Relaxed structures: amorphous Ti0.6Hf0.4O1.71N0.19 on 4H-SiC

The learned potential PET-MAD made the insulator by melting and quenching. DFT then relaxed each cell, the stacks only partly.

A periodic stack with two interfaces, and hydrogen caps where the channel is cut (C120H24Hf14N8O70Si120Ti21), relaxed in r2SCAN:
377
Lattice="9.2284 5.328 0 -9.2284 5.328 0 0 0 43.8944" pbc="T T T"
Si -6.177 5.326 0.036
Si 0.018 5.344 0.036
Si -1.586 8.016 0.029
Si 1.537 8 0.018
Si 1.522 2.649 0.068
Si -4.622 7.965 0.074
C -3.095 1.803 0.585
C -0.033 1.769 0.597
C 4.596 4.446 0.575
C -4.601 4.46 0.597
C -1.526 4.458 0.619
C 7.656 4.451 0.628
C -0.023 7.13 0.598
C 3.066 7.088 0.607
C 1.514 9.767 0.643
C 1.518 4.433 0.67
C -6.164 7.096 0.662
C -3.076 7.103 0.676
Si -3.08 1.782 2.49
Si -0.01 1.772 2.5
Si -4.607 4.442 2.498
Si -1.536 4.44 2.511
Si 1.535 4.439 2.533
Si 4.611 4.445 2.498
Si 7.683 4.442 2.513
Si -6.153 7.099 2.533
Si -3.074 7.101 2.538
Si -0.005 7.111 2.512
Si 3.079 7.099 2.5
Si 1.532 9.766 2.518
C -1.538 0.888 3.142
C 1.538 0.888 3.142
C -6.152 3.552 3.142
C -3.076 3.552 3.142
C 0 3.552 3.142
C 3.076 3.552 3.142
C 6.152 3.552 3.142
C -4.614 6.216 3.142
C -1.538 6.216 3.142
C 1.538 6.216 3.142
C 4.614 6.216 3.142
C 0 8.88 3.142
Si -1.538 0.888 5.036
Si 1.538 0.888 5.036
Si -6.152 3.552 5.036
Si -3.076 3.552 5.036
Si 0 3.552 5.036
Si 3.076 3.552 5.036
Si 6.152 3.552 5.036
Si -4.614 6.216 5.036
Si -1.538 6.216 5.036
Si 1.538 6.216 5.036
Si 4.614 6.216 5.036
Si 0 8.88 5.036
C -3.076 1.776 5.666
C 0 1.776 5.666
C 3.076 1.776 5.666
C -7.69 4.44 5.666
C -4.614 4.44 5.666
C -1.538 4.44 5.666
C 1.538 4.44 5.666
C 4.614 4.44 5.666
C 7.69 4.44 5.666
C -3.076 7.104 5.666
C 0 7.104 5.666
C 3.076 7.104 5.666
Si -3.076 1.776 7.554
Si 0 1.776 7.554
Si 3.076 1.776 7.554
Si -7.69 4.44 7.554
Si -4.614 4.44 7.554
Si -1.538 4.44 7.554
Si 1.538 4.44 7.554
Si 4.614 4.44 7.554
Si 7.69 4.44 7.554
Si -3.076 7.104 7.554
Si 0 7.104 7.554
Si 3.076 7.104 7.554
C 0 0 8.178
C -4.614 2.664 8.178
C -1.538 2.664 8.178
C 1.538 2.664 8.178
C 4.614 2.664 8.178
C -6.152 5.328 8.178
C -3.076 5.328 8.178
C 0 5.328 8.178
C 3.076 5.328 8.178
C 6.152 5.328 8.178
C -1.538 7.992 8.178
C 1.538 7.992 8.178
Si 0 0 10.071
Si -4.614 2.664 10.071
Si -1.538 2.664 10.071
Si 1.538 2.664 10.071
Si 4.614 2.664 10.071
Si -6.152 5.328 10.071
Si -3.076 5.328 10.071
Si 0 5.328 10.071
Si 3.076 5.328 10.071
Si 6.152 5.328 10.071
Si -1.538 7.992 10.071
Si 1.538 7.992 10.071
C -3.076 1.776 10.702
C 0 1.776 10.702
C 3.076 1.776 10.702
C -7.69 4.44 10.702
C -4.614 4.44 10.702
C -1.538 4.44 10.702
C 1.538 4.44 10.702
C 4.614 4.44 10.702
C 7.69 4.44 10.702
C -3.076 7.104 10.702
C 0 7.104 10.702
C 3.076 7.104 10.702
H -3.076 1.776 11.772
H 0 1.776 11.772
H 3.076 1.776 11.772
H -7.69 4.44 11.772
H -4.614 4.44 11.772
H -1.538 4.44 11.772
H 1.538 4.44 11.772
H 4.614 4.44 11.772
H 7.69 4.44 11.772
H -3.076 7.104 11.772
H 0 7.104 11.772
H 3.076 7.104 11.772
H -3.076 1.776 15.632
H 0 1.776 15.632
H 3.076 1.776 15.632
H -7.69 4.44 15.632
H -4.614 4.44 15.632
H -1.538 4.44 15.632
H 1.538 4.44 15.632
H 4.614 4.44 15.632
H 7.69 4.44 15.632
H -3.076 7.104 15.632
H 0 7.104 15.632
H 3.076 7.104 15.632
C -3.076 1.776 16.702
C 0 1.776 16.702
C 3.076 1.776 16.702
C -7.69 4.44 16.702
C -4.614 4.44 16.702
C -1.538 4.44 16.702
C 1.538 4.44 16.702
C 4.614 4.44 16.702
C 7.69 4.44 16.702
C -3.076 7.104 16.702
C 0 7.104 16.702
C 3.076 7.104 16.702
Si 0 0 17.333
Si -4.614 2.664 17.333
Si -1.538 2.664 17.333
Si 1.538 2.664 17.333
Si 4.614 2.664 17.333
Si -6.152 5.328 17.333
Si -3.076 5.328 17.333
Si 0 5.328 17.333
Si 3.076 5.328 17.333
Si 6.152 5.328 17.333
Si -1.538 7.992 17.333
Si 1.538 7.992 17.333
C 0 0 19.227
C -4.614 2.664 19.227
C -1.538 2.664 19.227
C 1.538 2.664 19.227
C 4.614 2.664 19.227
C -6.152 5.328 19.227
C -3.076 5.328 19.227
C 0 5.328 19.227
C 3.076 5.328 19.227
C 6.152 5.328 19.227
C -1.538 7.992 19.227
C 1.538 7.992 19.227
Si -3.076 1.776 19.85
Si 0 1.776 19.85
Si 3.076 1.776 19.85
Si -7.69 4.44 19.85
Si -4.614 4.44 19.85
Si -1.538 4.44 19.85
Si 1.538 4.44 19.85
Si 4.614 4.44 19.85
Si 7.69 4.44 19.85
Si -3.076 7.104 19.85
Si 0 7.104 19.85
Si 3.076 7.104 19.85
C -3.076 1.776 21.738
C 0 1.776 21.738
C 3.076 1.776 21.738
C -7.69 4.44 21.738
C -4.614 4.44 21.738
C -1.538 4.44 21.738
C 1.538 4.44 21.738
C 4.614 4.44 21.738
C 7.69 4.44 21.738
C -3.076 7.104 21.738
C 0 7.104 21.738
C 3.076 7.104 21.738
Si -1.538 0.888 22.369
Si 1.538 0.888 22.369
Si -6.152 3.552 22.369
Si -3.076 3.552 22.369
Si 0 3.552 22.369
Si 3.076 3.552 22.369
Si 6.152 3.552 22.369
Si -4.614 6.216 22.369
Si -1.538 6.216 22.369
Si 1.538 6.216 22.369
Si 4.614 6.216 22.369
Si 0 8.88 22.369
C -1.538 0.888 24.262
C 1.538 0.888 24.262
C -6.152 3.552 24.262
C -3.076 3.552 24.262
C 0 3.552 24.262
C 3.076 3.552 24.262
C 6.152 3.552 24.262
C -4.614 6.216 24.262
C -1.538 6.216 24.262
C 1.538 6.216 24.262
C 4.614 6.216 24.262
C 0 8.88 24.262
Si 0.003 1.773 24.907
Si -7.687 4.439 24.875
Si -4.616 4.436 24.876
Si -1.542 4.44 24.877
Si 1.545 4.441 24.918
Si 4.622 4.439 24.897
Si -6.148 7.105 24.879
Si -3.078 7.103 24.874
Si 0.004 7.101 24.904
Si 3.082 7.097 24.906
Si 6.153 7.101 24.89
Si -1.538 9.765 24.892
C -7.673 4.435 26.743
C -1.548 4.443 26.746
C -3.061 1.773 26.773
C 0.013 1.768 26.832
C -4.62 4.43 26.753
C 1.56 4.442 26.844
C 4.649 4.431 26.781
C -6.133 7.104 26.757
C -3.077 7.094 26.754
C 0.018 7.092 26.817
C 3.103 7.083 26.811
C -1.523 9.751 26.784
Si -4.589 2.662 27.395
Si -1.54 2.685 27.386
Si 1.574 2.652 27.42
Si -6.15 5.331 27.359
Si -3.093 5.322 27.353
Si -0.017 5.301 27.417
Si 6.184 5.335 27.441
Si -4.601 7.989 27.379
Si -1.545 7.962 27.374
Si 1.576 7.991 27.405
Si 0.026 10.616 27.386
Si 3.137 5.311 27.472
O -4.468 2.787 29.045
O -1.608 2.793 29.019
O -0.215 5.181 29.026
O -6.152 5.367 29.018
O -3.234 5.377 29.002
O -1.697 7.921 29.024
O 1.682 8.126 29.017
O 0.08 10.4 29.036
O 1.762 2.572 29.051
O 3.413 5.246 29.09
O -4.605 7.975 29.067
N 6.253 5.39 29.173
Ti -4.559 4.322 30.168
Ti 4.772 4.66 30.243
Ti -1.253 9.454 30.217
Ti 1.54 9.514 30.214
Ti 2.98 1.968 30.268
Ti -3.063 7.059 30.342
Hf -2.577 1.805 30.506
Ti -1.025 4.534 30.524
O -4.702 6.175 31.069
O -3.272 3.614 31.194
O -6.053 3.99 31.249
O -1.969 5.991 31.208
N -2.916 8.754 31.188
N 0.167 8.979 31.236
O 3.409 3.425 31.29
O -7.437 6.24 31.345
O -0.84 2.785 31.419
O 7.862 5.715 31.421
O 0.359 5.17 31.524
O 5.25 5.863 31.592
Hf 0.188 1.436 32.585
Hf 6.6 4.638 32.874
Hf -5.88 5.286 32.95
O 1.315 3.057 33.112
Ti 0.641 4.859 33.212
O 2.539 5.431 33.221
Ti 3.241 3.634 33.35
O -5.373 7.205 33.484
O -5.676 3.35 33.71
O 5.007 4.068 33.898
O -7.69 5.543 33.851
O 7.692 6.155 33.866
O -0.864 4.165 34.013
O -1.968 8.295 33.991
O -4.178 5.324 34.325
Hf 2.57 7.082 34.442
O 0.532 6.293 34.588
Hf -3.693 7.373 34.76
Hf -4.198 3.467 35.219
O 2.832 3.573 35.184
O 1.384 8.573 35.213
Hf -0.523 7.898 35.395
O -1.985 6.276 35.661
N 4.116 6.936 35.669
Ti -1.358 0.961 35.802
O -2.275 3.084 35.756
Ti -1.029 4.597 35.755
O 0.334 1.598 35.928
Ti -7.888 5.109 35.872
O -0.654 9.92 35.903
Ti 1.907 2.643 36.362
N -6.482 6.209 36.42
O -3.56 8.025 36.642
O 0.498 4.204 36.697
N -4.558 3.803 37.172
O 6.975 6.479 37.299
O -0.603 7.595 37.404
O 2.026 6.457 37.597
Ti 3.9 6.637 37.559
O 1.738 9.484 37.623
O -1.801 4.743 37.665
O 4.519 5.017 37.687
O 2.47 3.311 37.948
Hf -2.374 6.612 37.888
Hf -2.812 2.949 38.01
Ti -5.684 5.072 37.966
O -4.388 6.474 38.294
Hf 4.471 3.211 38.486
Ti 1.253 4.915 38.481
Ti 0.889 8.069 38.624
O 4.994 7.253 39.109
N 0.32 6.142 39.65
O -5.652 4.652 39.728
O -0.107 9.03 39.686
O 2.637 5.123 39.834
O -3.107 8.603 39.846
O -2.374 3.482 39.886
O -2.239 6.202 39.908
O 2.302 7.783 39.92
O 0.567 3.638 39.957
O 7.393 6.127 39.952
O 3.479 2.545 40.145
Hf -1.089 4.729 40.772
Hf -3.146 1.916 40.943
Ti 2.244 3.504 40.921
Hf 7.798 4.537 40.892
Ti 1.676 6.388 40.973
Ti -6.104 3.737 41.237
Ti -3.184 7.247 41.232
N -4.741 2.756 42.093
O -1.655 2.879 42.206
O 2.807 5.176 42.224
O -2.821 5.541 42.23
O 6.208 5.466 42.206
O -1.788 8.081 42.227
O 1.585 2.629 42.349
O -6.259 5.2 42.313
O 0.125 5.43 42.273
O -4.507 7.817 42.346
O 1.63 7.961 42.262
O -0.14 10.499 42.26
Si -4.648 2.688 43.826
Si -1.552 2.701 43.847
Si 3.023 5.298 43.869
Si -3.046 5.356 43.88
Si 6.136 5.358 43.862
Si -0.025 10.639 43.869

A periodic stack with two interfaces, and hydrogen caps where the channel is cut (C120H24Hf14N8O70Si120Ti21), relaxed in r2SCAN:
377
Lattice="9.2284 5.328 0 -9.2284 5.328 0 0 0 45.0765" pbc="T T T"
Si 0.014 0.009 0.039
Si 1.529 2.677 0.007
Si -6.16 5.338 0.016
Si 0.024 5.327 0.019
Si 3.068 5.325 0.032
Si -4.613 7.986 0
C -3.061 1.783 0.618
C -0.008 1.785 0.619
C 3.071 1.788 0.618
C -4.595 4.453 0.569
C -1.527 4.451 0.629
C 4.635 4.451 0.587
C 7.696 4.456 0.613
C -3.073 7.11 0.646
C 0.001 7.123 0.569
C 3.084 7.12 0.594
C 1.54 4.441 0.668
C -7.689 4.458 0.666
Si -3.073 1.774 2.504
Si -0.003 1.776 2.514
Si 3.075 1.778 2.509
Si -7.691 4.442 2.529
Si -4.609 4.442 2.491
Si -1.538 4.44 2.515
Si 1.537 4.438 2.529
Si 4.622 4.442 2.497
Si 7.69 4.443 2.508
Si -3.075 7.102 2.517
Si 0 7.107 2.491
Si 3.078 7.108 2.496
C -1.538 0.888 3.142
C 1.538 0.888 3.142
C -6.152 3.552 3.142
C -3.076 3.552 3.142
C 0 3.552 3.142
C 3.076 3.552 3.142
C 6.152 3.552 3.142
C -4.614 6.216 3.142
C -1.538 6.216 3.142
C 1.538 6.216 3.142
C 4.614 6.216 3.142
C 0 8.88 3.142
Si -1.538 0.888 5.036
Si 1.538 0.888 5.036
Si -6.152 3.552 5.036
Si -3.076 3.552 5.036
Si 0 3.552 5.036
Si 3.076 3.552 5.036
Si 6.152 3.552 5.036
Si -4.614 6.216 5.036
Si -1.538 6.216 5.036
Si 1.538 6.216 5.036
Si 4.614 6.216 5.036
Si 0 8.88 5.036
C -3.076 1.776 5.666
C 0 1.776 5.666
C 3.076 1.776 5.666
C -7.69 4.44 5.666
C -4.614 4.44 5.666
C -1.538 4.44 5.666
C 1.538 4.44 5.666
C 4.614 4.44 5.666
C 7.69 4.44 5.666
C -3.076 7.104 5.666
C 0 7.104 5.666
C 3.076 7.104 5.666
Si -3.076 1.776 7.554
Si 0 1.776 7.554
Si 3.076 1.776 7.554
Si -7.69 4.44 7.554
Si -4.614 4.44 7.554
Si -1.538 4.44 7.554
Si 1.538 4.44 7.554
Si 4.614 4.44 7.554
Si 7.69 4.44 7.554
Si -3.076 7.104 7.554
Si 0 7.104 7.554
Si 3.076 7.104 7.554
C 0 0 8.178
C -4.614 2.664 8.178
C -1.538 2.664 8.178
C 1.538 2.664 8.178
C 4.614 2.664 8.178
C -6.152 5.328 8.178
C -3.076 5.328 8.178
C 0 5.328 8.178
C 3.076 5.328 8.178
C 6.152 5.328 8.178
C -1.538 7.992 8.178
C 1.538 7.992 8.178
Si 0 0 10.071
Si -4.614 2.664 10.071
Si -1.538 2.664 10.071
Si 1.538 2.664 10.071
Si 4.614 2.664 10.071
Si -6.152 5.328 10.071
Si -3.076 5.328 10.071
Si 0 5.328 10.071
Si 3.076 5.328 10.071
Si 6.152 5.328 10.071
Si -1.538 7.992 10.071
Si 1.538 7.992 10.071
C -3.076 1.776 10.702
C 0 1.776 10.702
C 3.076 1.776 10.702
C -7.69 4.44 10.702
C -4.614 4.44 10.702
C -1.538 4.44 10.702
C 1.538 4.44 10.702
C 4.614 4.44 10.702
C 7.69 4.44 10.702
C -3.076 7.104 10.702
C 0 7.104 10.702
C 3.076 7.104 10.702
H -3.076 1.776 11.772
H 0 1.776 11.772
H 3.076 1.776 11.772
H -7.69 4.44 11.772
H -4.614 4.44 11.772
H -1.538 4.44 11.772
H 1.538 4.44 11.772
H 4.614 4.44 11.772
H 7.69 4.44 11.772
H -3.076 7.104 11.772
H 0 7.104 11.772
H 3.076 7.104 11.772
H -3.076 1.776 15.632
H 0 1.776 15.632
H 3.076 1.776 15.632
H -7.69 4.44 15.632
H -4.614 4.44 15.632
H -1.538 4.44 15.632
H 1.538 4.44 15.632
H 4.614 4.44 15.632
H 7.69 4.44 15.632
H -3.076 7.104 15.632
H 0 7.104 15.632
H 3.076 7.104 15.632
C -3.076 1.776 16.702
C 0 1.776 16.702
C 3.076 1.776 16.702
C -7.69 4.44 16.702
C -4.614 4.44 16.702
C -1.538 4.44 16.702
C 1.538 4.44 16.702
C 4.614 4.44 16.702
C 7.69 4.44 16.702
C -3.076 7.104 16.702
C 0 7.104 16.702
C 3.076 7.104 16.702
Si 0 0 17.333
Si -4.614 2.664 17.333
Si -1.538 2.664 17.333
Si 1.538 2.664 17.333
Si 4.614 2.664 17.333
Si -6.152 5.328 17.333
Si -3.076 5.328 17.333
Si 0 5.328 17.333
Si 3.076 5.328 17.333
Si 6.152 5.328 17.333
Si -1.538 7.992 17.333
Si 1.538 7.992 17.333
C 0 0 19.227
C -4.614 2.664 19.227
C -1.538 2.664 19.227
C 1.538 2.664 19.227
C 4.614 2.664 19.227
C -6.152 5.328 19.227
C -3.076 5.328 19.227
C 0 5.328 19.227
C 3.076 5.328 19.227
C 6.152 5.328 19.227
C -1.538 7.992 19.227
C 1.538 7.992 19.227
Si -3.076 1.776 19.85
Si 0 1.776 19.85
Si 3.076 1.776 19.85
Si -7.69 4.44 19.85
Si -4.614 4.44 19.85
Si -1.538 4.44 19.85
Si 1.538 4.44 19.85
Si 4.614 4.44 19.85
Si 7.69 4.44 19.85
Si -3.076 7.104 19.85
Si 0 7.104 19.85
Si 3.076 7.104 19.85
C -3.076 1.776 21.738
C 0 1.776 21.738
C 3.076 1.776 21.738
C -7.69 4.44 21.738
C -4.614 4.44 21.738
C -1.538 4.44 21.738
C 1.538 4.44 21.738
C 4.614 4.44 21.738
C 7.69 4.44 21.738
C -3.076 7.104 21.738
C 0 7.104 21.738
C 3.076 7.104 21.738
Si -1.538 0.888 22.369
Si 1.538 0.888 22.369
Si -6.152 3.552 22.369
Si -3.076 3.552 22.369
Si 0 3.552 22.369
Si 3.076 3.552 22.369
Si 6.152 3.552 22.369
Si -4.614 6.216 22.369
Si -1.538 6.216 22.369
Si 1.538 6.216 22.369
Si 4.614 6.216 22.369
Si 0 8.88 22.369
C -1.538 0.888 24.262
C 1.538 0.888 24.262
C -6.152 3.552 24.262
C -3.076 3.552 24.262
C 0 3.552 24.262
C 3.076 3.552 24.262
C 6.152 3.552 24.262
C -4.614 6.216 24.262
C -1.538 6.216 24.262
C 1.538 6.216 24.262
C 4.614 6.216 24.262
C 0 8.88 24.262
Si -0.013 1.77 24.877
Si -7.695 4.442 24.894
Si -4.616 4.436 24.89
Si -1.537 4.43 24.895
Si 1.539 4.443 24.861
Si 4.612 4.439 24.899
Si 7.692 4.441 24.917
Si -6.151 7.101 24.87
Si -3.073 7.1 24.883
Si 0.007 7.101 24.92
Si 3.079 7.098 24.904
Si 6.148 7.099 24.9
C 1.533 4.43 26.711
C -0.031 1.76 26.754
C -7.701 4.447 26.785
C -4.623 4.435 26.795
C -1.539 4.407 26.797
C 4.602 4.419 26.791
C -6.162 7.094 26.757
C -3.07 7.082 26.78
C 3.077 7.085 26.801
C 6.136 7.084 26.778
C -1.538 9.762 26.841
C 0.019 7.087 26.865
Si 1.505 2.664 27.267
Si 0.003 0.013 27.439
Si -1.566 2.62 27.433
Si -6.164 5.332 27.392
Si -3.065 5.29 27.359
Si 0.018 5.266 27.434
Si 3.044 5.288 27.422
Si -4.63 7.975 27.367
Si -1.529 7.98 27.421
Si 1.573 8.009 27.436
Si 4.616 7.976 27.427
Si 6.119 5.315 27.476
O 1.445 2.669 28.899
O 0.131 5.02 29.035
O -4.569 7.807 29.022
O 0.038 0.182 29.112
O -1.675 2.534 29.083
N 2.959 5.183 29.149
O -3.02 5.291 29.07
O -6.219 5.353 29.058
O -1.651 7.892 29.08
O 1.791 8.221 29.059
N -4.611 2.758 29.173
N 6.048 5.361 29.176
Ti -3.109 7.082 29.796
Ti -6.092 3.534 30.128
Ti 1.566 4.351 30.08
Hf 1.691 1.216 30.342
Ti -2.947 3.58 30.29
Hf 4.445 6.035 30.319
Hf 7.603 5.906 30.413
O 2.163 2.901 31.185
O 2.986 7.368 31.296
O -3.091 1.799 31.358
O -4.212 4.115 31.43
O 0.016 1.357 31.505
O -6.876 4.878 31.456
O 0.895 5.478 31.539
O -1.568 3.861 31.565
O -3.234 7.018 31.554
O 4.346 4.78 31.833
O 7.291 4.626 31.87
Ti 1.689 6.895 32.619
Ti -0.501 4.869 32.772
Hf 5.776 4.451 33.075
Hf -3.264 3.096 33.238
Ti 0.203 1.847 33.317
Ti -6.677 4.648 33.273
Ti -3.587 6.433 33.297
O 1.342 8.49 33.426
O -2.442 4.98 33.616
O -5.207 5.815 33.576
O -0.159 6.512 33.602
O -5.31 3.134 33.688
N 0.583 3.68 33.666
O -7.895 5.882 33.891
O -1.476 1.758 34.013
O 2.414 6.045 34.037
O -3.439 8.051 34.074
O 5.446 6.032 34.241
O -3.414 2.972 35.245
Ti 1.833 4.258 35.162
Ti 0.567 6.98 35.335
Hf 3.918 7.129 35.27
O 1.972 2.594 35.865
O 3.549 4.923 35.884
Hf -2.341 1.379 35.959
O 2.119 7.769 36.151
N 0.764 5.269 36.28
N -0.546 7.913 36.411
O 6.515 4.741 36.778
O -8.065 4.995 36.939
O -0.735 1.835 36.965
O 5.066 6.871 37.002
Hf 1.181 1.637 37.363
Hf 4.508 5.023 37.564
Ti -1.892 8.49 37.574
Ti 1.069 8.71 37.594
Hf 0.865 5.099 38.337
O 4.801 3.331 38.545
O 1.65 3.215 38.642
O 2.914 5.703 38.62
O -1.006 4.525 38.714
O -6.484 6.202 38.697
O -2.171 7.01 38.703
O 2.642 8.746 38.679
O -0.659 9.183 38.665
O -4.022 4.547 38.835
O 0.662 7.042 39.067
Ti -2.406 5.213 39.524
Ti -5.595 4.833 39.578
Hf 3.436 2.546 39.708
Hf 2.825 7.132 40.135
Ti -0.818 7.77 40.204
O 4.678 6.759 40.637
O -4.62 6.447 40.67
O -2.454 8.681 41.022
O -6.194 3.758 41.083
O -2.625 3.751 41.104
N -1.528 6.14 41.083
O 3.011 3.624 41.235
O 1.667 5.976 41.201
O -7.784 6.113 41.313
O 0.067 8.92 41.333
N -1.405 0.889 41.363
O 0.123 3.57 41.426
Hf -3.199 1.947 41.985
Ti 0.174 1.755 42.099
Ti -1.308 4.58 42.196
Ti 7.736 4.581 42.172
Hf -3.259 7.143 42.178
Ti -7.435 4.421 42.335
Ti 1.817 4.499 42.268
O -4.433 2.588 43.414
O -1.537 2.765 43.399
O -9.184 5.347 43.422
O 6.314 5.439 43.362
O -2.831 5.457 43.401
O -1.762 8.134 43.432
O 1.579 8.27 43.441
O 1.401 2.718 43.451
O 0.054 5.201 43.452
O 2.951 5.216 43.497
O -6.298 5.286 43.463
O -4.55 7.858 43.455
Si -4.589 2.66 45.027
Si 6.171 5.351 45.028
Si -1.538 2.687 45.071
Si -3.04 5.354 45.068
Si -1.564 8.015 45.06
Si 1.552 8.033 45.057
